Relaxed structures: F-43m GaSb(110) on Pn-3m Cu2O(110)

3 cells of GaSb(110) on 3 of Cu2O(110), with [1-1-2] along [1-11]; the film is strained by −1.9% and −1.9% in the plane and +1.2% along its normal. The learned potential PET-MAD placed the film on the substrate, for up to three pairs of terminations. DFT then relaxed up to 6 Å on each side of the interface, with the rest of the substrate held and the rest of the film rigid, and the same atoms of each slab alone.

The interface (96 Cu, 33 Ga, 48 O and 33 Sb atoms), relaxed in r2SCAN+rVV10:
210
Lattice="4.2398 5.996 0 -8.4796 5.996 0 0 0 60.48" pbc="T T F"
Cu -2.422 3.002 7.043
Cu 1.818 3.002 7.043
Cu -2.422 8.998 7.043
O -4.191 3.002 7.695
O 0.049 3.002 7.695
O -6.235 6.001 7.725
O -1.995 6.001 7.725
O 2.245 6.001 7.725
O -4.191 8.998 7.695
Cu -0.877 1.411 7.853
Cu -5.115 4.595 7.858
Cu -0.875 4.595 7.858
Cu -5.117 7.407 7.853
Cu -0.877 7.407 7.853
Cu -5.115 10.591 7.858
Cu -7.337 6.001 9.172
Cu -3.097 6.001 9.172
Cu 1.143 6.001 9.172
Cu -3.316 2.997 9.358
Cu 0.923 2.997 9.358
Cu -3.316 8.993 9.358
Cu -1 1.518 10.715
O -2.087 3.004 10.738
Cu -5.236 4.486 10.709
Cu -0.996 4.486 10.709
O -8.429 6.001 10.672
O -4.189 6.001 10.672
O 0.05 6.001 10.672
Cu -5.24 7.514 10.715
Cu -1 7.514 10.715
O -6.327 9 10.738
O -2.087 9 10.738
Cu -5.236 10.482 10.709
Cu -3.18 2.998 12.194
Cu 1.06 2.998 12.194
Cu -7.42 5.996 12.194
Cu -3.18 5.996 12.194
Cu 1.06 5.996 12.194
Cu -3.18 8.994 12.194
Cu -1.06 1.499 13.693
O -4.24 2.998 13.693
O 0 2.998 13.693
Cu -5.3 4.497 13.693
Cu -1.06 4.497 13.693
Cu 3.18 4.497 13.693
O -6.36 5.996 13.693
O -2.12 5.996 13.693
O 2.12 5.996 13.693
Cu -5.3 7.495 13.693
Cu -1.06 7.495 13.693
O -4.24 8.994 13.693
Cu -3.18 2.998 15.191
Cu 1.06 2.998 15.191
Cu -7.42 5.996 15.191
Cu -3.18 5.996 15.191
Cu 1.06 5.996 15.191
Cu -3.18 8.994 15.191
O 0 0 16.691
Cu -1.06 1.499 16.691
O -2.12 2.998 16.691
O 2.12 2.998 16.691
Cu -5.3 4.497 16.691
Cu -1.06 4.497 16.691
Cu 3.18 4.497 16.691
O -4.24 5.996 16.691
O 0 5.996 16.691
Cu -5.3 7.495 16.691
Cu -1.06 7.495 16.691
O -2.12 8.994 16.691
Cu -3.18 2.998 18.19
Cu 1.06 2.998 18.19
Cu -7.42 5.996 18.19
Cu -3.18 5.996 18.19
Cu 1.06 5.996 18.19
Cu -3.18 8.994 18.19
Cu -1.06 1.499 19.688
O -4.24 2.998 19.688
O 0 2.998 19.688
Cu -5.3 4.497 19.688
Cu -1.06 4.497 19.688
Cu 3.18 4.497 19.688
O -6.36 5.996 19.688
O -2.12 5.996 19.688
O 2.12 5.996 19.688
Cu -5.3 7.495 19.688
Cu -1.06 7.495 19.688
O -4.24 8.994 19.688
Cu -3.18 2.998 21.187
Cu 1.06 2.998 21.187
Cu -7.42 5.996 21.187
Cu -3.18 5.996 21.187
Cu 1.06 5.996 21.187
Cu -3.18 8.994 21.187
O 0 0 22.686
Cu -1.06 1.499 22.686
O -2.12 2.998 22.686
O 2.12 2.998 22.686
Cu -5.3 4.497 22.686
Cu -1.06 4.497 22.686
Cu 3.18 4.497 22.686
O -4.24 5.996 22.686
O 0 5.996 22.686
Cu -5.3 7.495 22.686
Cu -1.06 7.495 22.686
O -2.12 8.994 22.686
Cu -3.18 2.998 24.185
Cu 1.06 2.998 24.185
Cu -7.42 5.996 24.185
Cu -3.18 5.996 24.185
Cu 1.06 5.996 24.185
Cu -3.18 8.994 24.185
O -0.033 2.967 25.648
Cu -5.293 4.53 25.579
Cu -1.018 4.511 25.617
O -6.349 6.031 25.646
O -2.032 6.045 25.614
Cu -5.222 7.516 25.625
Cu -1.001 7.544 25.617
Cu -1.066 1.441 25.657
O -4.217 3.048 25.695
O 2.132 5.916 25.68
Cu -5.219 10.443 25.737
O -4.084 8.977 25.79
Cu -3.303 5.862 26.919
Cu 1.113 2.938 27.084
Cu -2.999 3.007 27.07
Cu -7.482 5.979 27.114
Cu 0.931 6.11 27.078
Cu -3.418 8.919 27.549
O -4.608 5.577 28.163
Cu -5.399 7.281 28.251
O -1.939 3.066 28.534
Cu 3.103 4.48 28.458
Cu -1.135 4.675 28.493
O -0.244 6.276 28.496
O -6.271 8.861 28.505
Cu -0.948 1.537 28.557
Cu -5.798 4.284 28.742
O -4.239 11.964 28.668
Cu -1.56 7.512 28.882
O -2.704 8.926 29.347
Cu -3.242 5.543 29.521
Cu 1.134 5.721 29.705
Cu -7.089 6.34 29.926
Sb -2.975 2.261 31.033
Ga -3.709 8.938 31.018
Sb -4.865 6.551 31.185
Sb 2.705 4.593 31.258
Ga -2.208 4.747 31.413
Ga -0.677 1.04 31.547
Sb -2.209 9.363 33.292
Ga 0.071 8.01 33.381
Ga 1.494 4.052 33.529
Sb -0.723 5.483 33.463
Sb 0.814 1.532 33.618
Ga -5.642 5.846 33.59
Sb -2.88 2.448 35.644
Ga -3.479 8.952 35.601
Ga -0.71 0.999 35.7
Sb 2.863 4.477 35.707
Ga -2.081 4.936 35.67
Sb -4.216 6.431 35.696
Sb 0.708 1.454 37.854
Ga 1.441 3.961 37.854
Sb -0.706 5.451 37.854
Ga -5.625 5.959 37.854
Ga 0.028 7.958 37.854
Sb -2.119 9.448 37.854
Ga -0.679 0.963 40.041
Sb -2.826 2.453 40.041
Sb 2.828 4.452 40.041
Ga -2.092 4.96 40.041
Sb -4.239 6.45 40.041
Ga -3.505 8.957 40.041
Sb 0.708 1.454 42.228
Ga 1.441 3.961 42.227
Sb -0.706 5.451 42.228
Ga -5.625 5.959 42.227
Ga 0.028 7.958 42.227
Sb -2.119 9.448 42.228
Ga -0.679 0.963 44.414
Sb -2.826 2.453 44.414
Sb 2.828 4.452 44.414
Ga -2.092 4.96 44.414
Sb -4.239 6.45 44.414
Ga -3.505 8.957 44.414
Sb 0.708 1.454 46.601
Ga 1.441 3.961 46.601
Sb -0.706 5.451 46.601
Ga -5.625 5.959 46.601
Ga 0.028 7.958 46.601
Sb -2.119 9.448 46.601
Ga -0.696 0.963 48.767
Sb -2.852 2.449 48.81
Sb 2.802 4.448 48.81
Ga -2.109 4.96 48.767
Sb -4.265 6.447 48.81
Ga -3.522 8.957 48.767
Sb 0.715 1.464 50.929
Sb -0.698 5.461 50.929
Sb -2.112 9.458 50.929
Ga 1.467 3.977 51.075
Ga -5.599 5.975 51.075
Ga 0.053 7.974 51.075
Ga -1.121 0.822 52.659
Ga -2.535 4.819 52.659
Ga -3.948 8.816 52.659
Sb -3.045 2.39 53.45
Sb 2.608 4.389 53.45
Sb -4.459 6.388 53.45

The strained slab of F-43m GaSb(110) alone (33 Ga and 33 Sb atoms), relaxed in r2SCAN+rVV10:
66
Lattice="4.2398 5.996 0 -8.4796 5.996 0 0 0 35.84" pbc="T T F"
Sb -3.052 2.345 6.7
Sb 2.602 4.343 6.699
Sb -4.464 6.342 6.699
Ga -2.533 4.777 7.481
Ga 3.12 6.775 7.481
Ga -3.946 8.774 7.481
Ga 1.465 3.95 9.081
Ga -5.601 5.949 9.081
Ga 0.052 7.947 9.081
Sb 0.713 1.434 9.218
Sb -0.701 5.431 9.218
Sb -2.114 9.428 9.219
Sb -2.858 2.418 11.335
Sb 2.795 4.417 11.335
Sb -4.271 6.415 11.335
Ga -0.702 0.933 11.388
Ga -2.116 4.93 11.388
Ga -3.529 8.928 11.388
Sb 0.697 1.431 13.548
Ga 1.43 3.938 13.548
Sb -0.717 5.428 13.548
Ga -5.636 5.936 13.548
Ga 0.017 7.935 13.548
Sb -2.13 9.425 13.548
Ga -0.69 0.94 15.735
Sb -2.837 2.43 15.735
Sb 2.816 4.428 15.735
Ga -2.103 4.937 15.735
Sb -4.25 6.427 15.735
Ga -3.516 8.934 15.735
Sb 0.697 1.431 17.922
Ga 1.43 3.938 17.922
Sb -0.717 5.428 17.922
Ga -5.636 5.936 17.922
Ga 0.017 7.935 17.922
Sb -2.13 9.425 17.922
Ga -0.69 0.94 20.109
Sb -2.837 2.43 20.109
Sb 2.816 4.428 20.109
Ga -2.103 4.937 20.109
Sb -4.25 6.427 20.109
Ga -3.516 8.934 20.109
Sb 0.697 1.431 22.296
Ga 1.43 3.938 22.296
Sb -0.717 5.428 22.296
Ga -5.636 5.936 22.296
Ga 0.017 7.935 22.296
Sb -2.13 9.425 22.296
Ga -0.707 0.94 24.461
Sb -2.863 2.426 24.505
Sb 2.791 4.425 24.505
Ga -2.12 4.937 24.461
Sb -4.276 6.423 24.505
Ga -3.533 8.934 24.461
Sb 0.704 1.44 26.623
Sb -0.71 5.438 26.623
Sb -2.123 9.435 26.623
Ga 1.456 3.953 26.769
Ga -5.611 5.952 26.769
Ga 0.042 7.951 26.769
Ga -2.546 4.796 28.354
Ga 3.107 6.795 28.354
Ga -3.959 8.793 28.354
Sb -3.056 2.367 29.145
Sb 2.597 4.365 29.145
Sb -4.47 6.364 29.145
